Relaxed point defects in PtPd2SbBi2 (P63/mmc)

Each is one defect in a periodic cell, named by the atoms that it adds and removes. Nearby atoms may have rearranged, and its site needn't be the most stable one. Unless it was free, the lattice is the bulk crystal's, which may come from another functional.

One Pt vacancy (Bi28Pd28Pt13Sb14), relaxed in r2SCAN+rVV10:
83
Lattice="8.4236 -7.2951 0 2.1059 10.9426 0 10.5295 18.2377 17.0288" pbc="T T T"
Pt 6.342 -3.688 0.012
Pt 4.161 0.001 0.013
Pt 8.451 0.038 0.014
Bi 8.44 -2.421 1.43
Bi 2.041 1.197 1.431
Bi 6.307 1.226 1.426
Bi 10.539 1.301 1.426
Bi 8.489 4.826 1.426
Bi 4.216 4.868 1.357
Bi 6.319 8.5 1.429
Pd 8.466 0.006 2.886
Pd 2.156 3.643 2.878
Pd 6.317 3.696 2.877
Pd 10.53 3.658 2.88
Pd 4.185 7.273 2.876
Pd 8.414 7.274 2.885
Pd 6.305 10.98 2.884
Sb 10.538 -1.212 4.231
Sb 8.421 2.431 4.25
Sb 6.319 6.081 4.229
Sb 10.54 6.085 4.245
Sb 4.22 9.726 4.246
Sb 8.427 9.73 4.233
Sb 6.323 13.378 4.232
Pd 10.535 3.641 5.619
Pd 6.327 3.655 5.61
Pd 4.214 7.3 5.613
Pd 8.423 7.303 5.608
Pd 12.645 7.287 5.614
Pd 6.337 10.945 5.61
Pd 10.533 10.926 5.612
Bi 8.43 4.87 7.075
Bi 12.64 4.857 7.075
Bi 6.318 8.516 7.079
Bi 10.532 8.506 7.08
Bi 8.433 12.161 7.079
Bi 12.632 12.16 7.078
Bi 6.318 15.807 7.083
Pt 8.425 7.295 8.509
Pt 12.638 7.289 8.517
Pt 6.319 10.944 8.515
Pt 10.53 10.943 8.514
Pt 14.74 10.942 8.513
Pt 8.421 14.596 8.512
Pt 12.634 14.59 8.52
Bi 14.741 6.078 9.946
Bi 10.527 13.379 9.949
Bi 14.741 13.369 9.95
Bi 8.428 9.726 9.951
Bi 12.626 9.724 9.95
Bi 8.419 17.028 9.954
Bi 12.629 17.015 9.954
Pd 14.722 10.94 11.419
Pd 10.526 10.959 11.417
Pd 8.414 14.598 11.414
Pd 12.636 14.582 11.421
Pd 16.845 14.585 11.416
Pd 10.524 18.244 11.409
Pd 14.732 18.23 11.418
Sb 14.736 8.507 12.797
Sb 12.632 12.156 12.796
Sb 16.839 12.16 12.783
Sb 10.519 15.8 12.784
Sb 14.741 15.804 12.8
Sb 12.638 19.455 12.779
Sb 10.521 23.098 12.797
Pd 14.754 10.905 14.145
Pd 12.645 14.612 14.144
Pd 10.529 18.228 14.149
Pd 12.593 21.879 14.143
Pd 16.874 14.612 14.152
Pd 14.742 18.189 14.152
Pd 18.903 18.242 14.151
Bi 14.74 13.385 15.6
Bi 12.57 17.06 15.603
Bi 10.52 20.585 15.603
Bi 14.752 20.659 15.603
Bi 19.018 20.689 15.598
Bi 12.619 24.306 15.599
Bi 16.843 17.017 15.672
Pt 12.608 21.847 17.015
Pt 16.898 21.884 17.016
Pt 14.717 25.574 17.017
